Relaxed structures from a DFT study of a Ge vacancy near the interface of pseudomorphic Si0.5Ge0.5 on Si(001)

They can include metastable forms and reference structures, such as a clean host or a free molecule. Learned potentials proposed many of the starting structures, and made any amorphous part.

A periodic cell (Ge59Si180, charge +2), relaxed in r2SCAN:
239
Lattice="12.174 0 0 0 12.174 0 0 0 33.1968" pbc="T T T"
Ge 7.907 0.604 0.69
Si 11.59 1.827 0.676
Si 3.045 3.032 0.734
Si 6.675 4.273 0.675
Ge 10.344 5.477 0.669
Ge 1.832 6.679 0.718
Si 5.462 7.972 0.688
Ge 9.113 9.169 0.7
Ge 0.625 10.318 0.7
Si 4.264 11.581 0.726
Ge 0.023 0.031 2.113
Si 3.653 1.218 2.115
Ge 7.249 2.461 2.112
Ge 10.998 3.639 2.105
Si 2.414 4.83 2.116
Ge 6.074 6.121 2.057
Ge 9.782 7.326 2.129
Si 1.224 8.508 2.126
Si 4.888 9.772 2.096
Si 8.477 10.97 2.125
Si 1.864 0.62 3.513
Si 5.447 1.798 3.52
Ge 9.129 3.048 3.52
Si 0.631 4.266 3.525
Ge 4.235 5.485 3.503
Ge 7.901 6.737 3.529
Si 11.632 7.886 3.518
Ge 3.058 9.154 3.509
Si 6.68 10.37 3.506
Ge 10.316 11.566 3.502
Si 6.082 0.003 4.904
Ge 1.226 2.434 4.945
Ge 4.864 3.629 4.946
Si 0.024 6.078 4.894
Si 3.65 7.316 4.906
Si 7.281 8.577 4.9
Ge 10.983 9.712 4.904
Si 2.466 11.011 4.905
Ge 9.723 1.218 4.994
Ge 8.5 4.882 4.966
Si 7.852 0.62 6.332
Ge 1.851 6.668 6.316
Ge 5.479 7.913 6.302
Ge 9.115 9.108 6.326
Ge 0.642 10.424 6.323
Si 4.272 11.594 6.279
Si 11.577 1.82 6.37
Si 3.043 3.056 6.364
Si 6.691 4.227 6.355
Ge 10.395 5.489 6.351
Ge 3.666 1.212 7.744
Si 7.26 2.421 7.72
Si 10.996 3.636 7.724
Si 2.468 4.855 7.746
Ge 1.207 8.54 7.732
Ge 4.853 9.783 7.72
Ge 8.541 11.002 7.75
Si 0.004 0.037 7.779
Ge 6.098 6.061 7.758
Si 9.714 7.3 7.756
Si 1.828 0.598 9.141
Ge 9.132 3.025 9.073
Si 4.257 5.448 9.147
Si 7.935 6.703 9.145
Si 5.487 1.865 9.152
Ge 0.634 4.246 9.153
Ge 11.524 7.941 9.165
Ge 3.032 9.155 9.192
Ge 6.697 10.376 9.184
Si 10.39 11.563 9.156
Si 1.28 2.397 10.534
Si 4.845 3.655 10.534
Ge 8.527 4.863 10.53
Si 0.02 6.11 10.523
Ge 6.1 0.081 10.608
Ge 9.739 1.212 10.558
Ge 3.661 7.256 10.58
Ge 7.312 8.495 10.593
Si 10.915 9.771 10.576
Si 2.4 10.998 10.556
Si 3.034 3.072 11.937
Si 1.793 6.634 11.949
Si 7.958 0.628 12.022
Ge 11.635 1.836 11.962
Ge 6.674 4.225 11.964
Ge 10.415 5.467 11.951
Si 5.469 7.887 11.986
Si 9.139 9.17 11.986
Ge 0.589 10.377 11.973
Ge 4.197 11.634 11.985
Si 2.175 4.777 13.321
Ge 1.189 8.457 13.349
Ge 4.865 9.744 13.348
Si 0.006 0.028 13.403
Si 3.652 1.329 13.368
Si 7.449 2.468 13.38
Ge 11.355 3.769 13.441
Ge 5.96 6.05 13.413
Ge 9.68 7.288 13.369
Si 8.573 10.977 13.365
Si 9.317 3.103 14.741
Ge 1.76 0.909 14.79
Ge 5.537 1.891 14.762
Si 4.018 5.434 14.76
Si 7.861 6.626 14.783
Ge 11.598 7.686 14.835
Ge 3.012 9.16 14.792
Ge 6.733 10.386 14.766
Si 10.401 11.496 14.756
Ge 9.774 1.203 16.139
Si 8.542 4.837 16.147
Si 6.087 0.035 16.17
Si 1.074 2.856 16.211
Si 4.818 3.709 16.155
Ge 0.137 5.621 16.201
Si 3.6 7.285 16.173
Ge 7.305 8.483 16.171
Si 10.982 9.655 16.161
Ge 2.388 11.101 16.176
Si 7.904 0.621 17.532
Si 3.016 3.102 17.546
Si 6.68 4.275 17.499
Si 5.434 7.893 17.533
Si 9.159 9.125 17.543
Si 0.575 10.363 17.544
Si 4.278 11.607 17.545
Si 11.575 1.884 17.563
Si 10.331 5.427 17.566
Si 1.831 6.668 17.578
Si 12.167 0.024 18.9
Si 3.624 1.246 18.892
Si 7.28 2.452 18.881
Si 6.09 6.089 18.895
Si 9.761 7.302 18.897
Si 1.195 8.528 18.893
Si 4.85 9.744 18.88
Si 8.518 10.963 18.884
Si 10.903 3.643 18.967
Si 2.463 4.891 18.966
Si 6.688 10.349 20.241
Si 1.818 0.618 20.265
Si 5.46 1.849 20.253
Si 9.079 3.041 20.298
Si 0.597 4.271 20.277
Si 4.293 5.49 20.301
Si 7.92 6.702 20.25
Si 11.565 7.92 20.272
Si 3.034 9.136 20.251
Si 10.333 11.59 20.256
Si 6.071 0.006 21.602
Si 9.711 1.218 21.64
Si 1.204 2.442 21.631
Si 4.873 3.657 21.647
Si 8.502 4.886 21.637
Si 12.171 6.098 21.639
Si 3.653 7.324 21.631
Si 7.301 8.533 21.613
Si 10.947 9.758 21.617
Si 2.423 10.961 21.62
Si 7.889 0.608 22.991
Si 11.55 1.835 22.989
Si 3.034 3.051 22.991
Si 6.692 4.273 23.009
Si 10.339 5.49 22.991
Si 1.827 6.709 22.991
Si 5.481 7.929 22.988
Si 9.123 9.144 22.98
Si 0.598 10.359 22.984
Si 4.255 11.572 22.977
Si 12.161 0.011 24.349
Si 3.643 1.224 24.345
Si 9.729 7.319 24.348
Si 1.207 8.536 24.349
Si 4.864 9.753 24.347
Si 7.297 2.44 24.356
Si 10.946 3.664 24.351
Si 2.428 4.881 24.351
Si 6.075 6.103 24.357
Si 8.505 10.962 24.352
Si 1.818 0.62 25.707
Si 5.47 1.833 25.71
Si 9.126 3.048 25.716
Si 0.601 4.275 25.71
Si 4.252 5.489 25.715
Si 7.908 6.706 25.714
Si 11.557 7.926 25.711
Si 3.037 9.143 25.706
Si 6.686 10.354 25.716
Si 10.336 11.574 25.711
Si 6.077 0.01 27.073
Si 9.733 1.226 27.078
Si 1.211 2.45 27.069
Si 4.863 3.661 27.072
Si 8.514 4.877 27.073
Si 12.164 6.101 27.074
Si 3.639 7.317 27.069
Si 7.294 8.53 27.077
Si 10.945 9.752 27.075
Si 2.427 10.97 27.067
Si 7.904 0.617 28.434
Si 11.566 1.836 28.434
Si 3.039 3.055 28.432
Si 6.691 4.264 28.435
Si 10.342 5.486 28.435
Si 1.818 6.71 28.435
Si 5.467 7.915 28.43
Si 9.12 9.141 28.437
Si 0.605 10.362 28.429
Si 4.253 11.575 28.431
Si 0.007 0.015 29.796
Si 3.644 1.23 29.793
Si 7.294 2.44 29.802
Si 10.955 3.661 29.797
Si 2.433 4.885 29.793
Si 6.073 6.091 29.793
Si 9.724 7.312 29.795
Si 1.211 8.542 29.793
Si 4.86 9.745 29.784
Si 8.512 10.971 29.799
Si 11.557 7.926 31.143
Si 6.679 10.357 31.148
Si 10.352 11.581 31.146
Si 1.834 0.615 31.167
Si 5.463 1.837 31.163
Si 9.13 3.045 31.153
Si 0.618 4.262 31.153
Si 4.256 5.487 31.166
Si 7.895 6.702 31.154
Si 3.043 9.142 31.153
Si 6.052 0.001 32.512
Si 9.764 1.232 32.518
Si 1.235 2.446 32.532
Si 4.843 3.659 32.537
Si 8.483 4.864 32.502
Si 0.003 6.1 32.485
Si 3.663 7.327 32.518
Si 7.273 8.531 32.509
Si 10.951 9.755 32.496
Si 2.468 10.968 32.526

A periodic cell (Ge59Si180, charge -2, net moment 2 μB), relaxed in r2SCAN:
239
Lattice="12.174 0 0 0 12.174 0 0 0 33.1968" pbc="T T T"
Ge 7.909 0.596 0.704
Si 11.589 1.818 0.69
Si 3.043 3.023 0.744
Si 6.673 4.265 0.685
Ge 10.344 5.471 0.681
Ge 1.832 6.67 0.729
Si 5.464 7.964 0.701
Ge 9.116 9.162 0.714
Ge 0.627 10.311 0.713
Si 4.267 11.572 0.738
Ge 0.025 0.02 2.127
Si 3.652 1.208 2.126
Ge 7.25 2.453 2.123
Ge 10.995 3.627 2.115
Si 2.413 4.817 2.126
Ge 6.073 6.109 2.067
Ge 9.785 7.317 2.143
Si 1.227 8.497 2.138
Si 4.892 9.762 2.11
Si 8.481 10.962 2.139
Si 1.863 0.614 3.531
Si 5.444 1.792 3.532
Ge 9.126 3.042 3.538
Si 0.625 4.258 3.536
Ge 4.228 5.477 3.515
Ge 7.898 6.729 3.54
Si 11.635 7.88 3.533
Ge 3.056 9.149 3.524
Si 6.682 10.363 3.523
Ge 10.318 11.554 3.523
Si 0.023 6.066 4.905
Si 3.648 7.306 4.918
Si 7.285 8.563 4.909
Ge 10.992 9.699 4.925
Si 2.466 11.003 4.922
Si 6.079 12.171 4.914
Ge 9.724 1.209 5.005
Ge 1.223 2.428 4.96
Ge 4.86 3.62 4.957
Ge 8.496 4.874 4.98
Si 7.85 0.613 6.342
Ge 1.844 6.661 6.329
Ge 5.476 7.907 6.306
Ge 9.117 9.088 6.339
Si 4.267 11.595 6.296
Si 11.573 1.816 6.391
Si 3.037 3.055 6.381
Si 6.684 4.223 6.367
Ge 10.393 5.479 6.365
Ge 0.645 10.417 6.352
Si 7.263 2.415 7.725
Si 10.99 3.628 7.743
Ge 4.853 9.776 7.723
Ge 8.543 10.983 7.741
Si 0.005 0.037 7.801
Ge 3.657 1.213 7.761
Si 2.464 4.851 7.764
Ge 6.089 6.057 7.77
Si 9.72 7.281 7.779
Ge 1.204 8.523 7.758
Ge 9.122 3.02 9.091
Si 1.818 0.619 9.177
Si 5.492 1.861 9.157
Ge 0.631 4.238 9.174
Si 4.252 5.447 9.163
Si 7.926 6.693 9.152
Ge 11.526 7.907 9.202
Ge 3.037 9.146 9.201
Ge 6.697 10.368 9.18
Si 10.374 11.546 9.155
Si 4.848 3.642 10.538
Ge 8.528 4.869 10.548
Ge 6.093 0.063 10.605
Ge 9.725 1.182 10.556
Si 1.264 2.415 10.589
Si 0.038 6.079 10.58
Ge 3.656 7.253 10.607
Ge 7.315 8.496 10.598
Si 10.922 9.761 10.578
Si 2.401 10.993 10.553
Si 7.93 0.621 12.027
Ge 11.587 1.792 11.969
Si 3.073 3.051 11.954
Ge 6.673 4.216 11.975
Ge 10.397 5.469 11.979
Si 1.82 6.618 11.999
Si 5.484 7.883 11.997
Si 9.136 9.182 11.987
Ge 0.589 10.38 11.968
Ge 4.192 11.622 11.983
Si 0.054 0.022 13.42
Si 3.573 1.266 13.385
Si 7.332 2.42 13.411
Ge 11.028 3.637 13.449
Si 2.392 4.801 13.389
Ge 6.041 6.066 13.436
Ge 9.709 7.327 13.383
Ge 1.222 8.483 13.354
Ge 4.874 9.739 13.357
Si 8.582 10.992 13.381
Ge 5.436 1.855 14.775
Si 9.138 3.036 14.784
Si 4.173 5.446 14.8
Si 7.908 6.648 14.796
Ge 11.581 7.854 14.832
Ge 3.026 9.176 14.822
Ge 6.736 10.397 14.773
Si 10.407 11.567 14.76
Ge 1.673 1.083 14.869
Si 0.778 3.884 14.864
Ge 0.065 5.867 16.145
Ge 2.385 11.165 16.138
Si 6.105 0.041 16.193
Ge 9.902 1.257 16.205
Si 4.692 3.632 16.219
Si 8.493 4.83 16.166
Si 3.619 7.283 16.181
Ge 7.316 8.496 16.183
Si 10.98 9.758 16.174
Si 7.963 0.63 17.529
Si 11.903 1.954 17.488
Si 2.738 2.962 17.478
Si 6.614 4.241 17.502
Si 10.333 5.413 17.544
Si 5.439 7.898 17.547
Si 1.826 6.664 17.57
Si 9.171 9.14 17.551
Si 0.603 10.398 17.555
Si 4.271 11.615 17.553
Si 0.001 0.068 18.893
Si 3.623 1.275 18.889
Si 7.295 2.443 18.887
Si 10.976 3.601 18.904
Si 2.436 4.821 18.905
Si 6.074 6.071 18.896
Si 9.759 7.282 18.881
Si 1.211 8.532 18.879
Si 4.854 9.753 18.886
Si 8.529 10.968 18.899
Si 7.917 6.692 20.241
Si 6.692 10.348 20.248
Si 1.834 0.602 20.271
Si 5.466 1.833 20.25
Si 9.128 3.043 20.253
Si 0.598 4.277 20.276
Si 4.251 5.464 20.264
Si 11.571 7.912 20.257
Si 3.034 9.134 20.255
Si 10.357 11.588 20.254
Si 6.081 0.003 21.611
Si 9.725 1.221 21.626
Si 1.215 2.437 21.621
Si 4.876 3.651 21.631
Si 8.522 4.871 21.616
Si 0.001 6.096 21.636
Si 3.652 7.304 21.615
Si 7.305 8.519 21.609
Si 10.953 9.746 21.61
Si 2.433 10.954 21.631
Si 7.904 0.604 22.985
Si 11.56 1.83 22.982
Si 3.041 3.044 22.985
Si 6.7 4.266 22.988
Si 10.343 5.484 22.986
Si 1.83 6.703 22.989
Si 5.478 7.914 22.977
Si 9.13 9.13 22.977
Si 0.602 10.346 22.984
Si 4.263 11.563 22.984
Si 12.167 0.002 24.345
Si 3.652 1.218 24.345
Si 7.304 2.434 24.346
Si 10.954 3.655 24.347
Si 2.436 4.871 24.347
Si 6.085 6.09 24.348
Si 9.734 7.307 24.349
Si 4.874 9.739 24.345
Si 8.519 10.953 24.346
Si 1.215 8.525 24.351
Si 1.823 0.612 25.705
Si 5.477 1.826 25.707
Si 9.13 3.041 25.711
Si 0.607 4.266 25.709
Si 4.26 5.479 25.711
Si 7.911 6.696 25.713
Si 11.562 7.914 25.713
Si 3.044 9.134 25.707
Si 6.696 10.344 25.711
Si 10.344 11.564 25.71
Si 6.086 -0.001 27.07
Si 9.739 1.216 27.076
Si 1.218 2.439 27.07
Si 4.871 3.651 27.072
Si 8.52 4.866 27.075
Si 12.171 6.089 27.076
Si 3.648 7.305 27.07
Si 7.303 8.52 27.076
Si 10.954 9.74 27.077
Si 2.435 10.961 27.067
Si 7.909 0.607 28.436
Si 11.569 1.827 28.435
Si 3.045 3.046 28.434
Si 6.695 4.255 28.44
Si 10.346 5.476 28.439
Si 1.825 6.701 28.438
Si 5.473 7.907 28.432
Si 9.126 9.131 28.441
Si 0.612 10.353 28.431
Si 4.259 11.567 28.432
Si 0.012 0.003 29.799
Si 3.651 1.218 29.797
Si 7.299 2.427 29.806
Si 10.96 3.649 29.802
Si 2.439 4.874 29.799
Si 6.079 6.081 29.798
Si 9.73 7.301 29.8
Si 1.218 8.531 29.798
Si 4.867 9.735 29.787
Si 8.518 10.96 29.803
Si 1.837 0.606 31.173
Si 5.466 1.827 31.17
Si 9.131 3.036 31.161
Si 0.62 4.254 31.16
Si 4.26 5.478 31.174
Si 7.899 6.694 31.162
Si 11.561 7.918 31.15
Si 3.049 9.133 31.161
Si 6.684 10.348 31.156
Si 10.356 11.572 31.153
Si 9.767 1.22 32.526
Si 1.236 2.434 32.539
Si 4.846 3.646 32.545
Si 8.486 4.854 32.512
Si 0.006 6.09 32.494
Si 3.668 7.317 32.529
Si 7.278 8.522 32.519
Si 10.956 9.746 32.505
Si 2.472 10.957 32.535
Si 6.057 12.164 32.522

A periodic cell (Ge59Si180, charge -1, net moment 1 μB), relaxed in r2SCAN:
239
Lattice="12.174 0 0 0 12.174 0 0 0 33.1968" pbc="T T T"
Ge 7.905 0.604 0.697
Si 11.586 1.825 0.683
Si 3.039 3.03 0.737
Si 6.669 4.273 0.678
Ge 10.339 5.478 0.675
Ge 1.827 6.678 0.723
Si 5.459 7.97 0.693
Ge 9.112 9.168 0.707
Ge 0.623 10.318 0.706
Si 4.263 11.579 0.731
Ge 0.022 0.027 2.118
Si 3.649 1.215 2.117
Ge 7.248 2.461 2.115
Ge 10.992 3.635 2.108
Si 2.409 4.825 2.12
Ge 6.069 6.116 2.061
Ge 9.779 7.323 2.136
Si 1.222 8.504 2.131
Si 4.887 9.769 2.1
Si 8.477 10.969 2.129
Si 1.861 0.621 3.521
Si 5.442 1.799 3.522
Ge 9.124 3.049 3.529
Si 0.622 4.265 3.529
Ge 4.224 5.484 3.508
Ge 7.893 6.736 3.534
Si 11.628 7.887 3.525
Ge 3.052 9.156 3.514
Si 6.678 10.369 3.511
Ge 10.315 11.561 3.512
Si 6.078 0.002 4.901
Ge 1.22 2.433 4.949
Ge 4.857 3.625 4.947
Si 0.019 6.074 4.897
Si 3.644 7.315 4.909
Si 7.28 8.573 4.9
Ge 10.985 9.708 4.915
Si 2.465 11.01 4.911
Ge 9.722 1.215 4.995
Ge 8.495 4.881 4.97
Si 7.848 0.617 6.329
Ge 1.841 6.669 6.319
Ge 5.471 7.916 6.297
Ge 9.11 9.102 6.331
Ge 0.641 10.425 6.335
Si 4.268 11.6 6.282
Si 11.57 1.823 6.379
Si 3.034 3.059 6.37
Si 6.682 4.227 6.354
Ge 10.39 5.489 6.357
Ge 3.656 1.214 7.748
Si 7.258 2.416 7.709
Si 10.987 3.635 7.73
Si 2.46 4.855 7.749
Ge 1.203 8.536 7.742
Ge 4.855 9.787 7.715
Ge 8.542 10.997 7.741
Si 0.002 0.041 7.786
Ge 6.09 6.062 7.752
Si 9.716 7.297 7.765
Si 5.486 1.867 9.143
Ge 9.116 3.022 9.072
Si 4.253 5.451 9.142
Si 7.925 6.698 9.135
Si 1.815 0.617 9.159
Ge 0.626 4.246 9.16
Ge 11.526 7.923 9.184
Ge 3.035 9.158 9.188
Ge 6.696 10.376 9.181
Si 10.377 11.563 9.153
Si 4.839 3.648 10.522
Ge 8.525 4.87 10.523
Ge 6.095 0.08 10.603
Ge 9.741 1.206 10.553
Si 1.261 2.408 10.562
Si 0.02 6.093 10.555
Ge 3.655 7.258 10.577
Ge 7.318 8.494 10.588
Si 10.92 9.772 10.572
Si 2.395 11 10.55
Si 3.04 3.103 11.931
Ge 6.667 4.225 11.949
Si 7.946 0.631 12.015
Ge 11.585 1.881 11.979
Ge 10.403 5.411 11.959
Si 1.823 6.602 11.959
Si 5.475 7.885 11.975
Si 9.145 9.162 11.982
Ge 0.585 10.381 11.975
Ge 4.186 11.639 11.98
Ge 1.205 8.445 13.334
Ge 4.866 9.743 13.338
Si 12.161 0.046 13.387
Si 3.623 1.337 13.354
Si 7.4 2.456 13.383
Si 2.212 4.771 13.37
Ge 5.999 6.061 13.414
Ge 9.71 7.274 13.356
Si 8.574 10.976 13.355
Ge 11.342 3.774 13.535
Si 9.259 3.089 14.706
Si 4.07 5.451 14.732
Ge 1.727 0.941 14.775
Ge 5.497 1.884 14.754
Si 7.893 6.63 14.772
Ge 11.62 7.66 14.821
Ge 3.011 9.163 14.786
Ge 6.73 10.386 14.757
Si 10.396 11.492 14.751
Ge 9.76 1.209 16.126
Si 8.536 4.823 16.139
Si 10.991 9.638 16.146
Si 6.08 0.035 16.165
Si 1.063 2.91 16.197
Si 4.815 3.716 16.151
Ge 0.15 5.581 16.204
Si 3.606 7.28 16.166
Ge 7.31 8.48 16.163
Ge 2.38 11.119 16.157
Si 7.901 0.616 17.526
Si 11.574 1.895 17.543
Si 3.006 3.106 17.538
Si 6.677 4.275 17.494
Si 5.433 7.894 17.526
Si 9.162 9.121 17.535
Si 0.574 10.363 17.534
Si 4.267 11.607 17.537
Si 10.33 5.417 17.556
Si 1.829 6.661 17.571
Si 12.163 0.031 18.882
Si 3.626 1.253 18.885
Si 7.28 2.449 18.878
Si 6.088 6.088 18.893
Si 9.759 7.29 18.886
Si 1.204 8.525 18.882
Si 4.849 9.745 18.874
Si 8.519 10.958 18.879
Si 10.898 3.637 18.964
Si 2.472 4.892 18.967
Si 5.459 1.846 20.249
Si 7.918 6.701 20.247
Si 3.032 9.136 20.247
Si 6.686 10.346 20.236
Si 10.334 11.589 20.247
Si 1.815 0.616 20.253
Si 9.078 3.036 20.297
Si 0.597 4.268 20.269
Si 4.293 5.488 20.304
Si 11.565 7.916 20.259
Si 6.074 0.003 21.6
Si 9.712 1.213 21.638
Si 1.205 2.439 21.624
Si 4.877 3.654 21.647
Si 8.503 4.882 21.634
Si 12.172 6.095 21.63
Si 3.655 7.324 21.629
Si 7.3 8.528 21.61
Si 10.948 9.753 21.607
Si 2.425 10.962 21.613
Si 7.889 0.602 22.989
Si 11.55 1.831 22.984
Si 3.034 3.048 22.986
Si 6.693 4.269 23.008
Si 10.339 5.487 22.986
Si 1.825 6.706 22.986
Si 5.48 7.927 22.987
Si 9.124 9.141 22.975
Si 0.598 10.357 22.976
Si 4.253 11.571 22.973
Si 12.163 0.006 24.345
Si 3.646 1.221 24.342
Si 10.949 3.659 24.347
Si 2.429 4.877 24.347
Si 9.731 7.315 24.344
Si 1.208 8.533 24.343
Si 4.866 9.752 24.345
Si 8.509 10.956 24.35
Si 7.301 2.435 24.354
Si 6.077 6.099 24.356
Si 1.819 0.617 25.704
Si 5.471 1.83 25.708
Si 9.128 3.045 25.713
Si 0.601 4.272 25.707
Si 4.252 5.485 25.712
Si 7.908 6.704 25.711
Si 11.557 7.923 25.708
Si 3.036 9.14 25.702
Si 6.687 10.351 25.714
Si 10.337 11.571 25.708
Si 6.08 0.006 27.071
Si 9.736 1.221 27.077
Si 1.214 2.445 27.067
Si 4.865 3.657 27.071
Si 8.516 4.873 27.072
Si 12.166 6.097 27.072
Si 3.64 7.313 27.067
Si 7.296 8.525 27.075
Si 10.947 9.747 27.073
Si 2.429 10.966 27.065
Si 7.904 0.614 28.434
Si 11.566 1.833 28.434
Si 3.039 3.052 28.432
Si 6.691 4.262 28.436
Si 10.341 5.483 28.435
Si 1.818 6.708 28.434
Si 5.467 7.912 28.429
Si 9.12 9.139 28.437
Si 0.606 10.359 28.428
Si 4.253 11.572 28.43
Si 0.008 0.01 29.796
Si 3.645 1.224 29.793
Si 7.295 2.435 29.803
Si 10.956 3.657 29.797
Si 2.434 4.881 29.794
Si 6.074 6.087 29.794
Si 9.725 7.309 29.796
Si 1.212 8.538 29.794
Si 4.862 9.741 29.784
Si 8.514 10.967 29.8
Si 11.556 7.924 31.145
Si 10.352 11.579 31.148
Si 1.833 0.612 31.169
Si 5.461 1.834 31.165
Si 9.127 3.043 31.156
Si 0.615 4.261 31.156
Si 4.254 5.485 31.169
Si 7.894 6.701 31.157
Si 3.044 9.139 31.156
Si 6.679 10.354 31.151
Si 9.764 1.227 32.52
Si 1.232 2.441 32.534
Si 4.842 3.654 32.539
Si 8.482 4.861 32.506
Si 0.001 6.097 32.489
Si 3.662 7.324 32.523
Si 7.274 8.529 32.513
Si 10.951 9.752 32.499
Si 2.468 10.964 32.529
Si 6.053 12.171 32.516
